Relaxed structures from a DFT study of Sc in place of Al at the 180° domain wall on (21-30) in wurtzite AlN

They can include metastable forms and reference structures, such as a clean host or a free molecule. Learned potentials proposed many of the starting structures, and made any amorphous part.

The defect with the wall at one place (Al107N108Sc), relaxed in r2SCAN+rVV10:
216
Lattice="9.6921 0 0 0 8.5401 0 0 3.0522 28.6031" pbc="T T T"
N 2.539 0.248 0.381
N 7.385 0.248 0.381
Al 4.471 0.259 0.387
Al 9.317 0.259 0.387
N 0.116 2.067 0.732
Al 2.048 2.055 0.736
N 4.961 2.067 0.733
Al 6.893 2.055 0.736
N 2.538 5.745 1.438
Al 4.472 5.748 1.447
N 7.383 5.745 1.438
Al 9.318 5.748 1.446
N 0.129 7.569 1.776
Al 2.029 7.564 1.768
N 4.975 7.57 1.777
Al 6.875 7.564 1.768
N 2.551 2.692 2.479
Al 4.453 2.69 2.475
N 7.397 2.692 2.479
Al 9.299 2.69 2.473
N 0.129 4.516 2.827
Al 2.032 4.52 2.824
N 4.974 4.516 2.83
Al 6.877 4.52 2.824
N 2.55 8.181 3.531
Al 4.454 8.182 3.537
N 7.395 8.181 3.531
Al 9.3 8.182 3.535
N 0.127 1.469 3.881
Al 2.033 1.468 3.885
N 4.973 1.47 3.884
Al 6.878 1.468 3.885
N 2.551 5.129 4.585
Al 4.455 5.129 4.59
N 7.396 5.129 4.585
Al 9.301 5.129 4.584
N 0.128 6.958 4.935
Al 2.034 6.959 4.936
N 4.973 6.958 4.939
Al 6.88 6.959 4.936
N 2.551 2.079 5.642
Al 4.457 2.079 5.643
N 7.397 2.08 5.642
Al 9.303 2.079 5.638
N 0.129 3.908 5.981
Al 2.035 3.909 5.99
N 4.974 3.908 5.994
Al 6.878 3.909 5.989
N 2.551 7.569 6.697
Al 4.457 7.569 6.699
N 7.397 7.57 6.696
Al 9.303 7.568 6.694
N 0.129 0.857 7.041
Al 2.034 0.858 7.047
Al 6.881 0.858 7.048
N 4.975 0.858 7.051
N 2.556 4.52 7.749
N 7.395 4.52 7.747
Al 9.303 4.52 7.733
Al 4.459 4.52 7.755
N 0.129 6.344 8.096
Al 2.035 6.347 8.101
Al 6.879 6.349 8.1
N 4.975 6.35 8.106
N 2.551 1.467 8.808
Al 4.456 1.47 8.809
N 7.4 1.468 8.807
Al 9.307 1.468 8.797
N 0.132 3.303 9.121
Al 6.877 3.297 9.15
Al 2.037 3.298 9.151
N 4.975 3.297 9.164
Al 9.303 6.948 9.858
N 2.555 6.957 9.863
Al 4.456 6.957 9.871
N 7.399 6.959 9.861
N 0.134 8.764 10.188
Al 2.038 8.784 10.218
N 4.975 8.788 10.219
Al 6.875 8.785 10.213
N 2.566 3.91 10.914
Al 4.463 3.917 10.932
N 7.401 3.918 10.907
Al 9.304 3.919 10.869
N 0.119 5.737 11.262
Al 2.054 5.729 11.255
N 4.961 5.737 11.264
Al 6.895 5.737 11.254
Al 9.315 9.402 11.915
N 2.555 9.406 11.962
Al 4.483 9.424 11.971
N 7.383 9.405 11.957
N 0.132 2.647 12.157
Al 2.045 2.673 12.293
N 4.996 2.697 12.334
Al 6.916 2.679 12.295
Al 0.223 6.41 13.097
N 2.156 6.354 13.091
Al 5.053 6.369 13.095
N 6.978 6.37 13.085
Al 7.486 8.172 13.45
N 9.422 8.215 13.442
Al 2.64 8.166 13.45
N 4.569 8.177 13.452
Sc 0.008 3.297 14.14
N 2.169 3.294 14.13
Al 5.085 3.308 14.165
N 7.098 3.306 14.161
Al 2.656 5.115 14.481
N 4.575 5.129 14.498
Al 7.477 5.201 14.511
N 9.363 5.311 14.533
Al 0.231 8.758 15.235
N 2.138 8.786 15.206
Al 5.07 8.781 15.202
N 6.968 8.77 15.209
Al 2.653 2.085 15.54
Al 7.474 2.037 15.618
N 4.576 2.082 15.556
N 9.36 1.963 15.703
N 2.144 5.736 16.259
Al 5.061 5.743 16.277
N 6.961 5.745 16.284
Al 0.236 5.766 16.289
Al 2.652 7.569 16.622
N 4.553 7.574 16.622
Al 7.497 7.565 16.634
N 9.402 7.564 16.656
N 2.141 2.682 17.323
Al 5.062 2.69 17.337
N 6.961 2.688 17.35
Al 0.232 2.664 17.369
Al 2.645 4.516 17.674
N 4.549 4.519 17.68
Al 7.494 4.517 17.68
N 9.403 4.51 17.676
Al 0.227 8.183 18.4
N 2.133 8.178 18.384
Al 5.071 8.18 18.384
N 6.977 8.182 18.389
Al 2.651 10.006 18.738
N 4.553 10.007 18.74
Al 7.495 10.008 18.753
N 9.401 10.004 18.777
Al 0.225 5.127 19.442
N 2.131 5.128 19.437
Al 5.072 5.129 19.439
N 6.979 5.129 19.44
Al 2.649 6.957 19.791
N 4.556 6.958 19.791
Al 7.496 6.958 19.794
N 9.401 6.955 19.799
Al 0.23 10.618 20.516
N 2.136 10.619 20.5
Al 5.07 10.619 20.5
N 6.975 10.62 20.506
Al 2.65 3.909 20.846
N 4.556 3.91 20.846
Al 7.496 3.909 20.849
N 9.402 3.909 20.852
Al 0.227 7.568 21.555
N 2.134 7.569 21.551
Al 5.073 7.569 21.551
N 6.979 7.569 21.553
Al 2.652 9.398 21.904
N 4.556 9.397 21.905
Al 7.496 9.398 21.908
N 9.402 9.396 21.914
Al 0.228 4.52 22.609
N 2.134 4.52 22.606
Al 5.074 4.519 22.606
N 6.979 4.52 22.607
Al 2.651 6.348 22.957
N 4.557 6.348 22.957
Al 7.497 6.348 22.959
N 9.403 6.348 22.96
Al 0.228 10.008 23.669
N 2.135 10.009 23.664
Al 5.074 10.009 23.664
N 6.979 10.01 23.666
Al 2.653 3.299 24.01
N 4.557 3.299 24.012
Al 7.498 3.299 24.011
N 9.404 3.299 24.014
Al 0.229 6.96 24.716
N 2.135 6.958 24.716
Al 5.075 6.959 24.715
N 6.981 6.958 24.717
Al 2.654 8.786 25.065
N 4.558 8.787 25.069
Al 7.5 8.786 25.066
N 9.404 8.787 25.072
Al 0.23 3.908 25.776
N 2.133 3.912 25.769
Al 5.076 3.908 25.775
N 6.979 3.912 25.77
Al 2.655 5.737 26.125
N 4.557 5.736 26.121
Al 7.501 5.737 26.125
N 9.403 5.736 26.122
Al 0.233 9.404 26.833
N 2.133 9.399 26.824
Al 5.078 9.404 26.832
N 6.978 9.399 26.824
Al 2.636 11.22 27.153
N 4.571 11.223 27.161
Al 7.482 11.22 27.153
N 9.416 11.223 27.161
Al 0.214 6.373 27.864
N 2.147 6.361 27.867
Al 5.06 6.373 27.864
N 6.992 6.361 27.867
Al 2.638 8.169 28.213
N 4.569 8.18 28.219
Al 7.483 8.169 28.213
N 9.415 8.18 28.219

The defect with the wall at one place (Al107N108Sc), relaxed in r2SCAN+rVV10:
216
Lattice="9.6921 0 0 0 8.5401 0 0 3.0522 28.6031" pbc="T T T"
N 2.539 0.248 0.381
N 7.385 0.248 0.381
Al 4.471 0.259 0.387
Al 9.316 0.259 0.387
N 0.116 2.067 0.732
Al 2.048 2.055 0.736
N 4.961 2.067 0.733
Al 6.893 2.055 0.736
N 2.538 5.746 1.438
Al 4.472 5.749 1.447
N 7.383 5.746 1.438
Al 9.317 5.749 1.445
N 0.129 7.57 1.776
Al 2.029 7.564 1.768
N 4.975 7.57 1.777
Al 6.875 7.564 1.768
N 2.551 2.692 2.479
Al 4.453 2.691 2.475
N 7.397 2.692 2.479
Al 9.299 2.691 2.473
N 0.128 4.516 2.827
Al 2.031 4.521 2.824
N 4.974 4.516 2.83
Al 6.876 4.521 2.823
N 2.549 8.181 3.532
Al 4.453 8.182 3.536
N 7.395 8.181 3.531
Al 9.3 8.182 3.534
N 0.127 1.47 3.881
Al 2.032 1.469 3.885
N 4.972 1.47 3.885
Al 6.878 1.469 3.884
N 2.55 5.13 4.585
Al 4.455 5.13 4.589
N 7.395 5.13 4.585
Al 9.3 5.13 4.583
N 0.127 6.958 4.935
Al 2.033 6.959 4.937
N 4.973 6.959 4.939
Al 6.879 6.96 4.936
N 2.55 2.08 5.642
Al 4.456 2.08 5.643
N 7.396 2.08 5.641
Al 9.302 2.08 5.638
N 0.128 3.909 5.981
Al 2.034 3.91 5.99
N 4.973 3.909 5.993
Al 6.877 3.91 5.988
N 2.55 7.57 6.698
Al 4.456 7.57 6.699
N 7.396 7.571 6.696
Al 9.303 7.569 6.694
N 0.128 0.858 7.042
Al 2.033 0.859 7.048
Al 6.88 0.859 7.048
N 4.974 0.86 7.051
N 2.555 4.521 7.748
N 7.394 4.521 7.745
Al 9.301 4.521 7.732
Al 4.458 4.52 7.753
N 0.128 6.343 8.095
Al 2.035 6.347 8.104
Al 6.878 6.349 8.1
N 4.973 6.35 8.106
N 2.55 1.47 8.809
Al 4.456 1.47 8.812
N 7.399 1.471 8.808
Al 9.307 1.469 8.8
N 0.132 3.307 9.121
Al 6.877 3.301 9.149
Al 2.037 3.303 9.152
N 4.974 3.3 9.163
N 2.551 6.954 9.866
Al 4.454 6.96 9.866
N 7.396 6.957 9.858
Al 9.303 6.951 9.851
N 0.131 8.766 10.19
Al 2.036 8.783 10.211
N 4.973 8.79 10.22
Al 6.876 8.785 10.207
N 2.563 3.916 10.915
Al 4.463 3.913 10.93
N 7.399 3.921 10.906
Al 9.303 3.915 10.868
N 0.125 5.742 11.279
Al 2.033 5.739 11.286
N 4.974 5.741 11.276
Al 6.874 5.745 11.27
Al 9.302 9.384 11.937
N 2.564 9.395 11.974
Al 4.46 9.409 11.99
N 7.399 9.394 11.97
N 0.131 2.641 12.153
Al 2.045 2.676 12.287
N 4.993 2.691 12.33
Al 6.916 2.68 12.29
N 2.546 6.36 13.033
Al 4.478 6.376 13.025
N 7.362 6.381 13.012
Al 9.299 6.426 13.022
N 0.121 8.219 13.378
Al 2.054 8.176 13.378
N 4.954 8.189 13.387
Al 6.881 8.184 13.376
Sc 0.012 3.299 14.136
N 2.17 3.288 14.127
Al 5.089 3.309 14.159
N 7.096 3.3 14.156
Al 2.642 5.098 14.504
N 4.598 5.119 14.507
Al 7.455 5.181 14.528
N 9.378 5.296 14.546
N 2.156 8.787 15.22
Al 5.046 8.789 15.228
N 6.975 8.772 15.224
Al 0.22 8.762 15.258
Al 2.656 2.078 15.539
Al 7.477 2.03 15.614
N 4.574 2.086 15.556
N 9.361 1.966 15.703
N 2.145 5.735 16.263
Al 5.065 5.741 16.272
N 6.962 5.746 16.286
Al 0.239 5.763 16.287
Al 2.654 7.568 16.619
N 4.551 7.568 16.625
Al 7.499 7.568 16.629
N 9.403 7.56 16.658
N 2.142 2.683 17.322
Al 5.064 2.692 17.337
N 6.963 2.689 17.348
Al 0.234 2.666 17.371
Al 2.648 4.514 17.678
N 4.551 4.52 17.681
Al 7.497 4.516 17.683
N 9.405 4.51 17.679
Al 0.229 8.181 18.404
N 2.135 8.176 18.385
Al 5.074 8.178 18.387
N 6.978 8.18 18.389
Al 2.652 10.004 18.737
N 4.554 10.006 18.738
Al 7.496 10.008 18.751
N 9.402 10.003 18.777
Al 0.226 5.126 19.443
N 2.132 5.127 19.439
Al 5.074 5.128 19.44
N 6.981 5.128 19.441
Al 2.651 6.957 19.792
N 4.557 6.957 19.792
Al 7.497 6.958 19.795
N 9.402 6.954 19.8
Al 0.231 10.618 20.516
N 2.137 10.618 20.499
Al 5.072 10.618 20.499
N 6.976 10.619 20.505
Al 2.652 3.908 20.847
N 4.557 3.909 20.847
Al 7.497 3.908 20.85
N 9.403 3.908 20.853
Al 0.228 7.567 21.557
N 2.135 7.568 21.552
Al 5.074 7.568 21.552
N 6.98 7.569 21.553
Al 2.653 9.397 21.905
N 4.557 9.397 21.905
Al 7.497 9.398 21.908
N 9.403 9.395 21.915
Al 0.229 4.519 22.61
N 2.135 4.519 22.606
Al 5.074 4.518 22.607
N 6.98 4.519 22.608
Al 2.652 6.348 22.958
N 4.558 6.347 22.957
Al 7.498 6.348 22.959
N 9.403 6.347 22.961
Al 0.229 10.008 23.669
N 2.136 10.009 23.664
Al 5.074 10.009 23.664
N 6.98 10.009 23.666
Al 2.653 3.299 24.011
N 4.558 3.299 24.012
Al 7.499 3.299 24.011
N 9.404 3.299 24.015
Al 0.23 6.959 24.717
N 2.135 6.958 24.716
Al 5.076 6.959 24.715
N 6.981 6.958 24.717
Al 2.655 8.785 25.065
N 4.559 8.787 25.069
Al 7.5 8.785 25.066
N 9.405 8.786 25.072
Al 0.231 3.908 25.776
N 2.134 3.912 25.77
Al 5.077 3.908 25.775
N 6.979 3.912 25.77
Al 2.655 5.737 26.125
N 4.557 5.736 26.121
Al 7.501 5.737 26.126
N 9.403 5.736 26.122
Al 0.233 9.404 26.833
N 2.133 9.399 26.824
Al 5.079 9.404 26.832
N 6.979 9.398 26.824
Al 2.636 11.22 27.153
N 4.571 11.223 27.161
Al 7.482 11.22 27.153
N 9.417 11.223 27.162
Al 0.215 6.373 27.864
N 2.147 6.361 27.867
Al 5.06 6.373 27.864
N 6.992 6.361 27.867
Al 2.638 8.169 28.213
N 4.569 8.18 28.219
Al 7.483 8.169 28.213
N 9.415 8.18 28.219

The defect with the wall at one place (Al107N108Sc), relaxed in r2SCAN+rVV10:
216
Lattice="9.6921 0 0 0 8.5401 0 0 3.0522 28.6031" pbc="T T T"
N 2.542 0.248 0.382
N 7.388 0.248 0.382
Al 4.474 0.259 0.389
Al 9.32 0.259 0.388
N 0.119 2.067 0.734
Al 2.051 2.055 0.737
N 4.965 2.067 0.734
Al 6.896 2.055 0.737
N 2.541 5.746 1.439
Al 4.475 5.749 1.448
N 7.386 5.745 1.44
Al 9.32 5.749 1.447
N 0.132 7.57 1.777
Al 2.032 7.564 1.77
N 4.978 7.57 1.778
Al 6.878 7.564 1.77
N 2.554 2.692 2.48
Al 4.456 2.691 2.476
N 7.4 2.692 2.48
Al 9.302 2.691 2.474
N 0.131 4.516 2.828
Al 2.034 4.521 2.824
N 4.977 4.516 2.831
Al 6.88 4.521 2.825
N 2.552 8.181 3.533
Al 4.457 8.182 3.538
N 7.398 8.181 3.533
Al 9.302 8.182 3.536
N 0.129 1.47 3.882
Al 2.035 1.468 3.885
N 4.975 1.47 3.885
Al 6.881 1.468 3.886
N 2.553 5.13 4.586
Al 4.458 5.129 4.59
N 7.398 5.13 4.587
Al 9.303 5.13 4.585
N 0.13 6.958 4.937
Al 2.036 6.959 4.937
N 4.976 6.959 4.94
Al 6.882 6.959 4.938
N 2.553 2.08 5.642
Al 4.459 2.08 5.643
N 7.399 2.08 5.643
Al 9.304 2.079 5.639
N 0.13 3.909 5.983
Al 2.037 3.91 5.989
N 4.976 3.909 5.993
Al 6.881 3.909 5.992
N 2.553 7.57 6.697
Al 4.459 7.57 6.7
N 7.399 7.57 6.699
Al 9.305 7.569 6.696
N 0.131 0.858 7.043
Al 2.036 0.859 7.047
Al 6.882 0.859 7.05
N 4.976 0.859 7.051
N 2.558 4.521 7.745
Al 9.302 4.521 7.735
Al 4.462 4.52 7.752
N 7.396 4.52 7.751
N 0.131 6.344 8.098
Al 2.037 6.347 8.102
N 4.976 6.35 8.107
Al 6.881 6.349 8.105
N 2.552 1.471 8.808
Al 4.459 1.47 8.81
N 7.401 1.469 8.809
Al 9.308 1.467 8.8
N 0.13 3.306 9.125
Al 2.036 3.304 9.147
N 4.979 3.299 9.159
Al 6.882 3.298 9.159
Al 9.305 6.95 9.857
N 2.556 6.957 9.863
Al 4.462 6.959 9.868
N 7.398 6.957 9.867
N 0.13 8.767 10.192
Al 2.036 8.783 10.208
N 4.977 8.79 10.217
Al 6.88 8.789 10.213
N 2.57 3.924 10.902
Al 4.47 3.92 10.916
N 7.39 3.907 10.925
Al 9.299 3.909 10.876
N 0.126 5.74 11.282
Al 2.034 5.742 11.272
N 4.981 5.745 11.28
Al 6.884 5.739 11.277
Al 9.297 9.389 11.938
N 2.571 9.39 11.969
Al 4.468 9.393 11.985
N 7.39 9.401 11.978
N 0.172 2.639 12.156
Al 2.057 2.674 12.264
N 4.956 2.694 12.343
Al 6.876 2.69 12.354
N 7.392 6.349 13.047
N 2.567 6.369 13.028
Al 4.463 6.364 13.042
Al 9.296 6.401 13.049
N 0.113 8.217 13.373
Al 2.048 8.186 13.369
N 4.965 8.181 13.385
Al 6.896 8.176 13.381
N 2.435 3.311 14.09
Al 4.441 3.32 14.091
N 7.363 3.292 14.114
Sc 9.522 3.307 14.104
N 4.931 5.13 14.448
Al 6.887 5.108 14.446
Al 2.081 5.195 14.457
N 0.159 5.311 14.484
N 2.145 8.77 15.22
Al 5.056 8.803 15.221
N 6.985 8.781 15.221
Al 0.214 8.753 15.253
Al 2.614 2.043 15.594
Al 7.493 2.041 15.595
N 4.537 2.076 15.566
N 9.406 1.966 15.706
N 2.179 5.75 16.309
Al 5.049 5.748 16.292
N 6.98 5.739 16.278
Al 0.24 5.775 16.323
Al 2.668 7.571 16.63
N 4.563 7.579 16.624
Al 7.496 7.558 16.619
N 9.398 7.56 16.659
N 2.136 2.687 17.343
Al 5.072 2.69 17.32
N 6.972 2.687 17.332
Al 0.233 2.667 17.379
Al 2.661 4.516 17.688
N 4.561 4.514 17.683
Al 7.499 4.518 17.668
N 9.407 4.511 17.682
Al 0.229 8.185 18.405
N 2.137 8.183 18.39
Al 5.082 8.182 18.389
N 6.984 8.178 18.386
Al 2.659 10.006 18.75
N 4.562 10.01 18.737
Al 7.497 10.007 18.745
N 9.402 10.004 18.781
Al 0.231 5.127 19.449
N 2.137 5.127 19.446
Al 5.082 5.127 19.443
N 6.987 5.127 19.438
Al 2.655 6.958 19.794
N 4.561 6.957 19.791
Al 7.501 6.957 19.792
N 9.408 6.955 19.801
Al 0.233 10.618 20.519
N 2.14 10.62 20.506
Al 5.077 10.62 20.499
N 6.98 10.619 20.503
N 4.562 3.909 20.849
Al 7.501 3.908 20.848
Al 2.656 3.91 20.852
N 9.407 3.908 20.855
Al 0.232 7.568 21.558
N 2.139 7.569 21.554
Al 5.079 7.568 21.552
N 6.984 7.568 21.552
Al 2.657 9.397 21.909
N 4.562 9.397 21.905
Al 7.5 9.398 21.907
N 9.407 9.395 21.917
Al 0.233 4.519 22.612
N 2.139 4.52 22.61
Al 5.079 4.519 22.608
N 6.984 4.519 22.608
Al 2.657 6.348 22.96
N 4.562 6.348 22.958
Al 7.502 6.348 22.959
N 9.408 6.347 22.962
Al 0.233 10.008 23.671
N 2.139 10.009 23.667
Al 5.079 10.009 23.665
N 6.984 10.009 23.666
Al 2.658 3.299 24.013
N 4.562 3.299 24.014
Al 7.503 3.299 24.012
N 9.408 3.299 24.016
Al 0.234 6.96 24.718
N 2.139 6.958 24.718
Al 5.08 6.959 24.716
N 6.985 6.958 24.718
Al 2.659 8.785 25.067
N 4.563 8.787 25.07
Al 7.504 8.786 25.067
N 9.408 8.786 25.073
Al 0.234 3.908 25.778
N 2.137 3.912 25.772
Al 5.081 3.908 25.776
N 6.983 3.912 25.771
Al 2.659 5.737 26.127
N 4.561 5.736 26.122
Al 7.505 5.737 26.127
N 9.407 5.736 26.123
Al 0.236 9.404 26.834
N 2.137 9.398 26.826
Al 5.082 9.404 26.833
N 6.982 9.399 26.825
Al 2.64 11.22 27.155
N 4.574 11.223 27.163
Al 7.486 11.22 27.154
N 9.42 11.223 27.163
Al 0.218 6.373 27.866
N 2.15 6.361 27.868
Al 5.064 6.373 27.865
N 6.996 6.36 27.868
Al 2.641 8.169 28.214
N 4.573 8.18 28.22
Al 7.486 8.169 28.214
N 9.418 8.18 28.221

The defect with the wall at one place (Al107N108Sc), relaxed in r2SCAN+rVV10:
216
Lattice="9.6921 0 0 0 8.5401 0 0 3.0522 28.6031" pbc="T T T"
N 2.542 0.248 0.382
N 7.388 0.248 0.382
Al 4.474 0.259 0.389
Al 9.32 0.259 0.389
N 0.118 2.067 0.734
Al 2.051 2.054 0.738
N 4.964 2.068 0.735
Al 6.896 2.054 0.737
N 2.54 5.745 1.44
Al 4.474 5.748 1.449
N 7.385 5.745 1.44
Al 9.32 5.748 1.447
N 0.131 7.57 1.778
Al 2.031 7.564 1.77
N 4.977 7.57 1.779
Al 6.877 7.564 1.77
N 2.553 2.692 2.48
Al 4.454 2.69 2.476
N 7.398 2.692 2.48
Al 9.3 2.69 2.475
N 0.13 4.516 2.829
Al 2.033 4.52 2.825
N 4.976 4.516 2.832
Al 6.878 4.52 2.825
N 2.55 8.181 3.533
Al 4.455 8.182 3.538
N 7.396 8.181 3.533
Al 9.3 8.182 3.536
N 0.127 1.47 3.883
Al 2.033 1.468 3.886
N 4.973 1.47 3.885
Al 6.878 1.468 3.886
N 2.551 5.13 4.586
Al 4.455 5.129 4.59
N 7.396 5.129 4.587
Al 9.3 5.129 4.586
N 0.127 6.958 4.937
Al 2.033 6.959 4.938
N 4.973 6.958 4.94
Al 6.879 6.959 4.938
N 2.55 2.08 5.643
Al 4.455 2.079 5.644
N 7.395 2.079 5.644
Al 9.301 2.079 5.64
N 0.127 3.908 5.984
Al 2.033 3.909 5.99
N 4.972 3.908 5.993
Al 6.877 3.909 5.992
N 2.549 7.569 6.698
Al 4.455 7.569 6.699
N 7.395 7.569 6.698
Al 9.301 7.569 6.696
N 0.127 0.857 7.044
Al 2.032 0.858 7.048
Al 6.878 0.859 7.05
N 4.972 0.859 7.051
N 2.552 4.52 7.747
N 7.392 4.52 7.75
Al 9.298 4.52 7.736
Al 4.456 4.519 7.752
N 0.126 6.344 8.098
Al 2.032 6.347 8.102
N 4.972 6.348 8.106
Al 6.876 6.348 8.104
N 2.547 1.47 8.81
Al 4.453 1.469 8.81
N 7.396 1.469 8.809
Al 9.303 1.468 8.801
N 0.125 3.304 9.127
Al 2.031 3.303 9.15
N 4.972 3.299 9.16
Al 6.875 3.298 9.156
N 2.55 6.956 9.862
Al 4.455 6.958 9.866
N 7.393 6.957 9.864
Al 9.299 6.95 9.856
N 0.125 8.768 10.194
Al 2.031 8.782 10.213
N 4.972 8.788 10.216
Al 6.875 8.787 10.214
N 2.559 3.922 10.907
Al 4.458 3.917 10.918
N 7.386 3.909 10.92
Al 9.296 3.909 10.879
N 0.12 5.742 11.28
Al 2.029 5.744 11.274
N 4.975 5.745 11.279
Al 6.879 5.742 11.275
Al 9.294 9.39 11.938
N 2.561 9.385 11.973
Al 4.459 9.393 11.979
N 7.385 9.398 11.977
N 0.162 2.643 12.171
Al 2.05 2.672 12.277
N 4.943 2.692 12.338
Al 6.857 2.688 12.33
N 2.558 6.369 13.029
Al 4.455 6.358 13.04
N 7.388 6.354 13.043
Al 9.296 6.394 13.045
N 0.121 8.218 13.389
Al 2.028 8.19 13.397
N 4.979 8.182 13.396
Al 6.878 8.183 13.401
N 2.468 3.298 14.105
Al 4.421 3.304 14.111
N 7.333 3.295 14.102
Sc 9.432 3.303 14.115
N 4.921 5.13 14.448
Al 6.869 5.124 14.434
Al 2.076 5.181 14.452
N 0.152 5.298 14.479
Al 4.48 8.801 15.148
N 2.554 8.777 15.152
N 7.375 8.79 15.158
Al 9.314 8.775 15.18
N 4.927 2.083 15.514
Al 6.871 2.063 15.504
N 0.155 1.968 15.646
Al 2.074 2.032 15.552
N 2.177 5.745 16.305
Al 5.051 5.748 16.29
N 6.979 5.729 16.272
Al 0.241 5.78 16.315
Al 7.472 7.536 16.642
Al 2.659 7.551 16.648
N 4.586 7.565 16.639
N 9.402 7.553 16.666
N 6.986 2.686 17.337
Al 0.244 2.678 17.4
N 2.181 2.698 17.37
Al 5.052 2.697 17.356
Al 2.672 4.518 17.69
N 4.567 4.522 17.689
Al 7.507 4.506 17.662
N 9.414 4.512 17.68
Al 0.235 8.186 18.392
N 2.141 8.186 18.389
Al 5.088 8.181 18.387
N 6.987 8.179 18.39
N 4.569 10.003 18.748
Al 7.503 10.01 18.734
Al 2.67 10.008 18.752
N 9.406 10.004 18.773
Al 0.236 5.131 19.448
N 2.142 5.132 19.447
Al 5.09 5.132 19.446
N 6.995 5.128 19.434
Al 2.66 6.959 19.798
N 4.566 6.959 19.794
Al 7.509 6.957 19.794
N 9.413 6.96 19.799
Al 0.238 10.618 20.518
N 2.144 10.619 20.509
Al 5.086 10.619 20.505
N 6.988 10.619 20.5
N 4.567 3.91 20.849
Al 7.506 3.909 20.846
Al 2.66 3.91 20.851
N 9.412 3.909 20.852
Al 0.237 7.569 21.557
N 2.143 7.571 21.556
Al 5.083 7.569 21.554
N 6.989 7.569 21.553
Al 2.661 9.399 21.911
N 4.567 9.398 21.908
Al 7.505 9.399 21.906
N 9.411 9.396 21.915
Al 0.237 4.52 22.611
N 2.143 4.52 22.61
Al 5.083 4.519 22.609
N 6.989 4.52 22.606
Al 2.66 6.349 22.961
N 4.566 6.348 22.959
Al 7.506 6.348 22.959
N 9.411 6.348 22.961
Al 0.236 10.009 23.67
N 2.142 10.01 23.668
Al 5.082 10.009 23.667
N 6.988 10.01 23.665
Al 2.66 3.3 24.013
N 4.565 3.3 24.014
Al 7.506 3.3 24.011
N 9.411 3.3 24.016
Al 0.236 6.96 24.718
N 2.142 6.958 24.719
Al 5.083 6.96 24.717
N 6.988 6.958 24.718
Al 2.661 8.786 25.068
N 4.565 8.787 25.071
Al 7.506 8.786 25.067
N 9.411 8.787 25.073
Al 0.236 3.908 25.778
N 2.139 3.912 25.772
Al 5.083 3.908 25.777
N 6.985 3.912 25.771
Al 2.661 5.738 26.128
N 4.563 5.737 26.122
Al 7.507 5.738 26.127
N 9.408 5.736 26.123
Al 0.238 9.404 26.834
N 2.138 9.399 26.826
Al 5.084 9.405 26.834
N 6.984 9.399 26.825
Al 2.641 11.22 27.155
N 4.576 11.223 27.163
Al 7.487 11.22 27.154
N 9.421 11.223 27.163
Al 0.218 6.374 27.866
N 2.151 6.361 27.869
Al 5.065 6.373 27.866
N 6.997 6.36 27.868
Al 2.642 8.169 28.215
N 4.574 8.181 28.221
Al 7.487 8.169 28.214
N 9.419 8.18 28.221
